Relaxed structures: In0.6875Al0.3125Sb/In0.8125Al0.1875Sb on In0.875Ga0.125Sb(001)

Each layer is strained to the substrate's lattice, and an alloy is one quasirandom cell.

Bulk In0.8125Al0.1875Sb, strained in its (001) plane (In0.8125Al0.1875Sb), relaxed in r2SCAN+rVV10:
{"group": "C2", "cell": {"a": 12.95, "b": 12.95, "c": 12.865, "beta": 90.0}, "sites": [["Al", "2a", 0, 0.7464, 0], ["Al", "4c", 0.0001, 0.5018, 0.7519], ["In", "2a", 0, 0.2537, 0], ["In", "2b", 0, 0.2537, 0.5], ["In", "2b", 0, 0.7464, 0.5], ["In", "4c", 0.0004, 0.9981, 0.2481], ["In", "4c", 0.2464, 0.5001, 0.5004], ["In", "4c", 0.2466, 0.4999, 0.9997], ["In", "4c", 0.2483, 0.7497, 0.7518], ["In", "4c", 0.2484, 0.7503, 0.2481], ["Sb", "4c", 0.1155, 0.6249, 0.875], ["Sb", "4c", 0.1202, 0.6202, 0.3689], ["Sb", "4c", 0.1203, 0.3798, 0.1311], ["Sb", "4c", 0.1207, 0.3805, 0.6329], ["Sb", "4c", 0.1209, 0.8695, 0.1171], ["Sb", "4c", 0.1253, 0.1254, 0.8769], ["Sb", "4c", 0.1255, 0.8745, 0.6231], ["Sb", "4c", 0.1259, 0.1251, 0.375]]}

A superlattice of the two layers (11 Al, 37 In and 48 Sb atoms), relaxed in r2SCAN:
96
Lattice="9.157 0 0 0 9.157 0 0 0 38.307" pbc="T T T"
In 4.592 4.597 0.737
In 9.143 4.598 0.736
Al 4.594 9.14 0.755
In 9.145 9.138 0.753
Sb 6.772 0.009 2.323
Sb 2.289 4.597 2.346
Sb 2.387 9.137 2.299
Sb 6.868 4.567 2.371
In 2.324 2.285 3.959
In 6.834 2.283 4.005
In 2.326 6.872 3.993
In 6.834 6.872 3.96
Sb 0.011 2.281 5.583
Sb 9.141 6.877 5.558
Sb 4.568 2.377 5.686
Sb 4.599 6.78 5.662
Al 4.594 4.593 7.219
In 9.138 4.593 7.21
In 4.596 9.145 7.207
In 9.135 9.144 7.207
Sb 2.38 4.667 8.745
Sb 6.773 4.579 8.821
Sb 2.288 9.069 8.8
Sb 6.865 0.002 8.877
In 2.318 2.296 10.301
Al 6.836 2.293 10.304
Al 2.319 6.864 10.301
Al 6.84 6.866 10.302
Sb 0.002 6.856 11.706
Sb 9.068 2.3 11.781
Sb 4.578 6.949 11.804
Sb 4.665 2.208 11.879
In 4.592 4.596 13.397
In 9.143 4.598 13.393
Al 4.592 9.141 13.387
In 9.144 9.138 13.39
Sb 2.387 0.01 14.931
Sb 2.287 4.566 15.005
Sb 6.87 4.595 15.031
Sb 6.769 9.138 14.954
In 2.323 2.273 16.644
In 6.836 2.273 16.611
In 2.324 6.882 16.598
In 6.835 6.884 16.643
Sb 9.14 2.253 18.229
Sb 0.011 6.904 18.203
Sb 4.599 2.368 18.329
Sb 4.569 6.788 18.304
Al 4.595 4.593 19.848
In 9.138 4.592 19.807
In 4.595 9.143 19.864
In 9.136 9.142 19.902
Sb 2.366 4.579 21.339
Sb 6.79 4.666 21.418
Sb 2.306 0.003 21.479
Sb 6.845 9.066 21.554
In 2.324 2.333 23.041
In 6.837 2.326 23.033
In 2.318 6.827 23.041
Al 6.835 6.826 23.04
Sb 9.07 6.852 24.542
Sb 0.001 2.296 24.619
Sb 4.663 6.776 24.641
Sb 4.582 2.378 24.72
Al 4.594 4.595 26.219
In 9.145 4.594 26.222
In 4.592 9.137 26.224
In 9.142 9.134 26.224
Sb 2.379 4.589 27.742
Sb 6.779 4.578 27.765
Sb 6.859 0 27.881
Sb 2.297 9.15 27.856
In 2.325 6.828 29.449
In 2.325 2.332 29.454
In 6.835 2.331 29.46
In 6.833 6.826 29.454
Sb 0.001 6.832 31.033
Sb 9.15 2.324 31.058
Sb 4.579 6.773 31.139
Sb 4.59 2.385 31.162
In 9.135 9.143 32.635
Al 4.595 4.594 32.704
In 9.139 4.592 32.733
In 4.596 9.145 32.674
Sb 2.278 0 34.246
Sb 2.392 4.582 34.234
Sb 6.763 4.664 34.311
Sb 6.875 9.071 34.324
In 2.326 2.286 35.869
In 6.835 2.285 35.869
In 2.321 6.873 35.877
Al 6.835 6.875 35.869
Sb 0.004 2.294 37.448
Sb 9.068 6.863 37.372
Sb 4.668 6.963 37.474
Sb 4.579 2.195 37.553
